Relaxed structures: Re(0001) on LiCl(110) (rock salt structure)

The metal film is strained to fit the substrate, and the learned potential PET-MAD placed it. DFT then relaxed the substrate's upper half and the film's two nearest planes, with the rest of the film rigid.

The interface (30 Cl, 30 Li and 68 Re atoms), relaxed in r2SCAN+rVV10:
128
Lattice="7.184 0 0 0 15.2395 0 0 0 27.4771" pbc="T T F"
Cl 3.584 2.537 5.5
Cl 7.176 2.537 5.5
Cl 3.584 7.617 5.5
Cl 7.176 7.617 5.5
Cl 3.584 12.697 5.5
Cl 7.176 12.697 5.5
Li 3.587 5.066 5.786
Li 7.179 5.066 5.786
Li 3.587 10.146 5.786
Li 7.179 10.146 5.786
Li 3.587 15.226 5.786
Li 7.179 15.226 5.786
Li 1.779 2.533 7.188
Li 5.371 2.533 7.188
Li 1.779 7.612 7.188
Li 5.371 7.612 7.188
Li 1.779 12.692 7.188
Li 5.371 12.692 7.188
Cl 1.789 -0.002 7.337
Cl 5.381 -0.002 7.337
Cl 1.789 5.078 7.337
Cl 5.381 5.078 7.337
Cl 1.789 10.158 7.337
Cl 5.381 10.158 7.337
Li 0 0 9.146
Li 3.592 0 9.146
Cl 0 2.54 9.146
Cl 3.592 2.54 9.146
Li 0 5.08 9.146
Li 3.592 5.08 9.146
Cl 0 7.62 9.146
Cl 3.592 7.62 9.146
Li 0 10.16 9.146
Li 3.592 10.16 9.146
Cl 0 12.7 9.146
Cl 3.592 12.7 9.146
Li 1.775 2.519 10.938
Li 5.364 2.527 10.93
Cl 1.811 5.072 10.939
Cl 5.388 5.069 10.932
Li 1.815 7.623 10.926
Li 5.408 7.614 10.909
Cl 1.789 10.153 10.931
Li 1.781 12.695 10.919
Cl 1.799 15.233 10.934
Cl 5.379 10.197 10.96
Li 5.382 12.695 10.966
Cl 5.372 15.196 10.982
Li 3.58 0.113 12.643
Cl 7.105 2.496 12.642
Li 0.041 4.966 12.584
Li 3.598 5.218 12.615
Cl 0.011 7.598 12.611
Cl 3.685 7.656 12.643
Li 7.156 9.995 12.608
Li 3.532 10.175 12.631
Li 0.039 15.172 12.635
Cl 3.56 2.527 12.673
Cl 0.065 12.707 12.7
Cl 3.498 12.662 12.763
Re 3.627 1.807 15.259
Re 6.208 2.68 15.314
Re 4.444 7.175 15.297
Re 7.03 8.049 15.259
Re 2.807 11.64 15.276
Re 0.65 13.45 15.275
Re 5.73 0.002 15.366
Re 1.106 0.886 15.373
Re 1.526 3.609 15.366
Re 4.088 4.473 15.37
Re 6.575 5.38 15.384
Re 1.933 6.25 15.369
Re 2.379 8.96 15.367
Re 4.949 9.853 15.363
Re 0.282 10.757 15.38
Re 5.323 12.544 15.39
Re 3.212 14.317 15.366
Re 4.191 0.313 17.441
Re 2.107 2.096 17.449
Re 4.633 2.979 17.427
Re 0.401 6.596 17.447
Re 5.482 8.365 17.419
Re 0.817 9.269 17.436
Re 3.353 10.17 17.442
Re 1.261 11.973 17.425
Re 3.786 12.848 17.447
Re 6.329 13.757 17.446
Re 1.66 14.652 17.437
Re 6.735 1.207 17.451
Re 7.156 3.892 17.453
Re 2.507 4.789 17.459
Re 5.038 5.691 17.456
Re 2.951 7.479 17.458
Re 5.895 11.059 17.47
Re 1.103 0.878 19.753
Re 3.639 1.774 19.753
Re 6.174 2.671 19.753
Re 1.526 3.567 19.753
Re 4.061 4.464 19.753
Re 6.597 5.36 19.753
Re 1.948 6.257 19.753
Re 4.484 7.153 19.753
Re 7.019 8.049 19.753
Re 2.371 8.946 19.753
Re 4.907 9.842 19.753
Re 0.258 10.739 19.753
Re 2.794 11.635 19.753
Re 5.329 12.532 19.753
Re 0.681 13.428 19.753
Re 3.216 14.325 19.753
Re 5.752 15.221 19.753
Re 4.202 0.28 21.978
Re 6.738 1.177 21.978
Re 2.089 2.073 21.978
Re 4.625 2.97 21.978
Re 7.16 3.866 21.978
Re 2.512 4.763 21.978
Re 5.047 5.659 21.978
Re 0.399 6.555 21.978
Re 2.934 7.452 21.978
Re 5.47 8.348 21.978
Re 0.821 9.245 21.978
Re 3.357 10.141 21.978
Re 5.893 11.038 21.978
Re 1.244 11.934 21.978
Re 3.78 12.83 21.978
Re 6.315 13.727 21.978
Re 1.667 14.623 21.978

The substrate's slab alone (30 Cl and 30 Li atoms), relaxed in r2SCAN+rVV10:
60
Lattice="7.184 0 0 0 15.2395 0 0 0 27.4771" pbc="T T F"
Cl 3.584 2.537 5.5
Cl 7.176 2.537 5.5
Cl 3.584 7.617 5.5
Cl 7.176 7.617 5.5
Cl 3.584 12.697 5.5
Cl 7.176 12.697 5.5
Li 3.587 5.066 5.786
Li 7.179 5.066 5.786
Li 3.587 10.146 5.786
Li 7.179 10.146 5.786
Li 3.587 15.226 5.786
Li 7.179 15.226 5.786
Li 1.779 2.533 7.188
Li 5.371 2.533 7.188
Li 1.779 7.612 7.188
Li 5.371 7.612 7.188
Li 1.779 12.692 7.188
Li 5.371 12.692 7.188
Cl 1.789 -0.002 7.337
Cl 5.381 -0.002 7.337
Cl 1.789 5.078 7.337
Cl 5.381 5.078 7.337
Cl 1.789 10.158 7.337
Cl 5.381 10.158 7.337
Li 0 0 9.146
Li 3.592 0 9.146
Cl 0 2.54 9.146
Cl 3.592 2.54 9.146
Li 0 5.08 9.146
Li 3.592 5.08 9.146
Cl 0 7.62 9.146
Cl 3.592 7.62 9.146
Li 0 10.16 9.146
Li 3.592 10.16 9.146
Cl 0 12.7 9.146
Cl 3.592 12.7 9.146
Cl 1.794 0.004 10.935
Cl 5.383 0.004 10.934
Cl 1.797 5.079 10.938
Cl 5.386 5.078 10.942
Cl 1.791 10.159 10.948
Cl 5.389 10.161 10.947
Li 1.793 2.539 11.074
Li 5.38 2.534 11.074
Li 1.802 7.617 11.072
Li 5.387 7.619 11.068
Li 1.79 12.706 11.082
Li 5.402 12.706 11.083
Li 0 0.017 12.48
Li 3.59 0.008 12.483
Li 3.592 5.089 12.48
Li 7.181 5.068 12.48
Li 0 10.101 12.481
Li 3.59 10.176 12.486
Cl 3.587 2.532 12.758
Cl 7.18 2.541 12.758
Cl 0.001 7.605 12.758
Cl 3.591 7.62 12.758
Cl 3.577 12.703 12.77
Cl 7.174 12.73 12.756

The substrate's slab alone (30 Cl and 30 Li atoms), relaxed in r2SCAN+rVV10:
60
Lattice="7.184 0 0 0 15.2395 0 0 0 27.4771" pbc="T T F"
Cl 3.584 2.537 5.5
Cl 7.176 2.537 5.5
Cl 3.584 7.617 5.5
Cl 7.176 7.617 5.5
Cl 3.584 12.697 5.5
Cl 7.176 12.697 5.5
Li 3.587 5.066 5.786
Li 7.179 5.066 5.786
Li 3.587 10.146 5.786
Li 7.179 10.146 5.786
Li 3.587 15.226 5.786
Li 7.179 15.226 5.786
Li 1.779 2.533 7.188
Li 5.371 2.533 7.188
Li 1.779 7.612 7.188
Li 5.371 7.612 7.188
Li 1.779 12.692 7.188
Li 5.371 12.692 7.188
Cl 1.789 -0.002 7.337
Cl 5.381 -0.002 7.337
Cl 1.789 5.078 7.337
Cl 5.381 5.078 7.337
Cl 1.789 10.158 7.337
Cl 5.381 10.158 7.337
Li 0 0 9.146
Li 3.592 0 9.146
Cl 0 2.54 9.146
Cl 3.592 2.54 9.146
Li 0 5.08 9.146
Li 3.592 5.08 9.146
Cl 0 7.62 9.146
Cl 3.592 7.62 9.146
Li 0 10.16 9.146
Li 3.592 10.16 9.146
Cl 0 12.7 9.146
Cl 3.592 12.7 9.146
Cl 1.793 0.001 10.953
Cl 5.385 0.001 10.953
Cl 1.793 5.081 10.953
Cl 5.385 5.081 10.953
Cl 1.793 10.161 10.953
Cl 5.385 10.161 10.953
Li 1.777 2.536 11.099
Li 5.369 2.536 11.099
Li 1.777 7.616 11.099
Li 5.369 7.616 11.099
Li 1.777 12.696 11.099
Li 5.369 12.696 11.099
Li 3.585 5.041 12.503
Li 7.177 5.041 12.503
Li 3.585 10.121 12.503
Li 7.177 10.121 12.503
Li 3.585 15.201 12.503
Li 7.177 15.201 12.503
Cl 3.576 2.545 12.787
Cl 7.168 2.545 12.787
Cl 3.576 7.624 12.787
Cl 7.168 7.624 12.787
Cl 3.576 12.704 12.787
Cl 7.168 12.704 12.787

The strained film alone (68 Re atoms), relaxed in r2SCAN+rVV10:
68
Lattice="7.184 0 0 0 15.2395 0 0 0 27.4771" pbc="T T F"
Re 5.615 0.015 15.061
Re 0.967 0.911 15.061
Re 3.502 1.808 15.061
Re 6.038 2.704 15.061
Re 1.389 3.601 15.061
Re 3.925 4.497 15.061
Re 6.461 5.393 15.061
Re 1.812 6.29 15.061
Re 4.348 7.186 15.061
Re 6.883 8.083 15.061
Re 2.235 8.979 15.061
Re 4.77 9.876 15.061
Re 0.122 10.772 15.061
Re 2.657 11.668 15.061
Re 5.193 12.565 15.061
Re 0.544 13.461 15.061
Re 3.08 14.358 15.061
Re 4.068 0.323 17.169
Re 6.603 1.219 17.169
Re 1.955 2.116 17.169
Re 4.49 3.012 17.169
Re 7.026 3.909 17.169
Re 2.377 4.805 17.169
Re 4.913 5.701 17.169
Re 0.264 6.598 17.169
Re 2.8 7.494 17.169
Re 5.335 8.391 17.169
Re 0.687 9.287 17.169
Re 3.222 10.184 17.169
Re 5.758 11.08 17.169
Re 1.109 11.977 17.169
Re 3.645 12.873 17.169
Re 6.181 13.769 17.169
Re 1.532 14.666 17.169
Re 5.615 0.007 19.474
Re 0.966 0.903 19.474
Re 3.502 1.8 19.474
Re 6.037 2.696 19.474
Re 1.389 3.592 19.474
Re 3.924 4.489 19.474
Re 6.46 5.385 19.474
Re 1.811 6.282 19.474
Re 4.347 7.178 19.474
Re 6.882 8.075 19.474
Re 2.234 8.971 19.474
Re 4.769 9.868 19.474
Re 0.121 10.764 19.474
Re 2.656 11.66 19.474
Re 5.192 12.557 19.474
Re 0.543 13.453 19.474
Re 3.079 14.35 19.474
Re 4.065 0.306 21.699
Re 6.6 1.202 21.699
Re 1.952 2.098 21.699
Re 4.488 2.995 21.699
Re 7.023 3.891 21.699
Re 2.375 4.788 21.699
Re 4.91 5.684 21.699
Re 0.262 6.581 21.699
Re 2.797 7.477 21.699
Re 5.333 8.373 21.699
Re 0.684 9.27 21.699
Re 3.22 10.166 21.699
Re 5.755 11.063 21.699
Re 1.107 11.959 21.699
Re 3.642 12.856 21.699
Re 6.178 13.752 21.699
Re 1.529 14.649 21.699
